Trigonal Ti3MoAl2C2 from first principles

Ti3MoAl2C2 was built from Ti3TaAl2C2 (P3m1; itself a constructed crystal) by replacing Ta by Mo.

How was it computed?
Our DFT code relaxed the cell in r2SCAN, with our DFT code's soft PAW datasets, plane waves to 500 eV, Gaussian smearing of 0.1 eV. A copy was also relaxed with the hybrid HSE06 (our DFT code) and PBEsol (our DFT code).

Computing times, on virtual CPUs of a shared AMD EPYC server
Method | k-points | One run
r2SCAN (our DFT code) | 14×14×3 | 66 s on 1 CPU
PBEsol (our DFT code) | 14×14×3 | 36 s on 1 CPU
OFR2 (VASP) | 14×14×3 | not given
r2SCAN+D3(BJ)-ATM+SOC (our DFT code) | 14×14×3 | 1.7 min on 1 CPU
HSE06 (our DFT code) | 11×11×3 | 56 s on 4 CPUs
One run is the wall time to compute the 8-atom cell from scratch, at fixed geometry with those k-points, plus any analysis of its bands, orbitals and charges, which differs between methods.

The formation energy's elemental references include diamond-cubic C. HSE06 tends to make a metal's bands too wide and its moments too large, so a GGA is often nearer to measurement. The density of states is a broadened average over interpolated bands, and can be 20% or more from the value at the Fermi level itself.

Where are the atoms?
The crystal is trigonal (P3m1). Its primitive cell in extended XYZ format, in Å:
8
Lattice="3.0347 0 0 -1.5173 2.6281 0 0 0 13.6328" pbc="T T T"
C 1.517 0.876 5.643
C 1.517 0.876 12.453
Al 0 0 9.078
Al 0 1.752 2.217
Ti 0 0 13.589
Ti 0 0 4.498
Ti 0 1.752 6.808
Mo 0 1.752 11.252

What does the calculation predict?
Property | Method and value
Formation energy (eV/atom) | r2SCAN gives −0.714, HSE06 gives −0.732, PBEsol gives −0.675
Volume per atom (Å³) | r2SCAN gives 13.59, HSE06 gives 13.43, PBEsol gives 13.38
Bulk modulus (GPa) | HSE06 gives 167, PBEsol gives 161
Density of states at E_F (states/eV per atom) | r2SCAN gives 0.33, HSE06 gives 0.21, PBEsol gives 0.34
Shear modulus (GPa) | HSE06 gives 136, PBEsol gives 126
Debye temperature from elasticity (K) | HSE06 gives 727, PBEsol gives 700

It has no band gap in r2SCAN, and the states at the Fermi level are mainly Ti d and Mo d. It has none in HSE06 either.

What is known of its stability?
At 0 K, r2SCAN finds no imaginary vibration at the zone centre.